Relaxed structures: F-43m BN(110) on Pbcn Rh2O3(100)

6 cells of BN(110) on 2 of Rh2O3(100), with [1-10] along [010]; the film is strained by +1.4% and −0.7% in the plane and +0.3% along its normal. The learned potential PET-MAD placed the film on the substrate, for up to three pairs of terminations. DFT then relaxed up to 6 Å on each side of the interface, with the rest of the substrate held and the rest of the film rigid, and the same atoms of each slab alone.

The strained slab of F-43m BN(110) alone (66 B and 66 N atoms), relaxed in r2SCAN+rVV10:
132
Lattice="5.1769 0 0 0 10.7602 0 0 0 25.92" pbc="T T F"
N 1.426 2.705 6.566
N 4.012 2.709 6.571
N 1.424 6.294 6.57
N 4.014 6.294 6.572
N 1.424 9.883 6.568
N 4.015 9.878 6.568
B 0.132 3.363 6.781
B 2.718 3.367 6.776
B 2.718 6.947 6.782
B 0.131 6.95 6.779
B 0.13 10.54 6.778
B 2.721 10.536 6.78
N 0.129 0.878 7.815
N 2.721 0.876 7.816
B 1.425 1.746 7.789
B 4.013 1.75 7.795
N 0.131 4.463 7.817
N 2.719 4.463 7.815
B 1.425 5.334 7.793
B 4.013 5.332 7.793
N 0.134 8.049 7.813
N 2.717 8.048 7.816
B 1.425 8.924 7.793
B 4.014 8.917 7.791
N 1.425 2.653 9.124
N 4.011 2.659 9.129
B 0.131 3.548 9.139
B 2.716 3.551 9.137
N 1.424 6.241 9.129
N 4.012 6.24 9.126
B 0.129 7.135 9.136
B 2.718 7.134 9.139
N 1.425 9.831 9.129
N 4.012 9.826 9.125
B 0.128 10.723 9.136
B 2.72 10.722 9.139
N 0.128 0.865 10.399
N 2.716 0.865 10.399
B 1.423 1.761 10.399
B 4.011 1.761 10.399
N 0.128 4.452 10.399
N 2.716 4.452 10.399
B 1.423 5.347 10.399
B 4.011 5.347 10.399
N 0.128 8.039 10.399
N 2.716 8.039 10.399
B 1.423 8.934 10.399
B 4.011 8.934 10.399
N 1.422 2.659 11.679
N 4.011 2.659 11.679
B 0.128 3.554 11.679
B 2.717 3.554 11.679
N 1.422 6.245 11.679
N 4.011 6.245 11.679
B 0.128 7.141 11.679
B 2.717 7.141 11.679
N 1.422 9.832 11.679
N 4.011 9.832 11.679
B 0.128 10.727 11.679
B 2.717 10.727 11.679
N 0.128 0.865 12.959
N 2.716 0.865 12.959
B 1.423 1.761 12.959
B 4.011 1.761 12.959
N 0.128 4.452 12.959
N 2.716 4.452 12.959
B 1.423 5.347 12.959
B 4.011 5.347 12.959
N 0.128 8.039 12.959
N 2.716 8.039 12.959
B 1.423 8.934 12.959
B 4.011 8.934 12.959
N 1.422 2.659 14.239
N 4.011 2.659 14.239
B 0.128 3.554 14.239
B 2.717 3.554 14.239
N 1.422 6.245 14.239
N 4.011 6.245 14.239
B 0.128 7.141 14.239
B 2.717 7.141 14.239
N 1.422 9.832 14.239
N 4.011 9.832 14.239
B 0.128 10.727 14.239
B 2.717 10.727 14.239
N 0.128 0.865 15.519
N 2.716 0.865 15.519
B 1.423 1.761 15.519
B 4.011 1.761 15.519
N 0.128 4.452 15.519
N 2.716 4.452 15.519
B 1.423 5.347 15.519
B 4.011 5.347 15.519
N 0.128 8.039 15.519
N 2.716 8.039 15.519
B 1.423 8.934 15.519
B 4.011 8.934 15.519
N 1.422 2.657 16.79
N 4.011 2.657 16.79
B 0.129 3.55 16.773
B 2.718 3.55 16.773
N 1.422 6.244 16.79
N 4.011 6.244 16.79
B 0.129 7.137 16.773
B 2.718 7.137 16.773
N 1.422 9.831 16.79
N 4.011 9.831 16.79
B 0.129 10.723 16.773
B 2.718 10.723 16.773
N 0.128 0.885 18.098
N 2.716 0.885 18.098
B 1.422 1.757 18.114
B 4.011 1.757 18.114
N 0.128 4.472 18.098
N 2.716 4.472 18.098
B 1.422 5.344 18.114
B 4.011 5.344 18.114
N 0.128 8.059 18.098
N 2.716 8.059 18.098
B 1.422 8.931 18.114
B 4.011 8.931 18.114
B 0.128 3.363 19.125
B 2.717 3.363 19.125
B 0.128 6.949 19.125
B 2.717 6.949 19.125
B 0.128 10.536 19.125
B 2.717 10.536 19.125
N 1.423 2.717 19.342
N 4.011 2.717 19.342
N 1.423 6.304 19.342
N 4.011 6.304 19.342
N 1.423 9.891 19.342
N 4.011 9.891 19.342
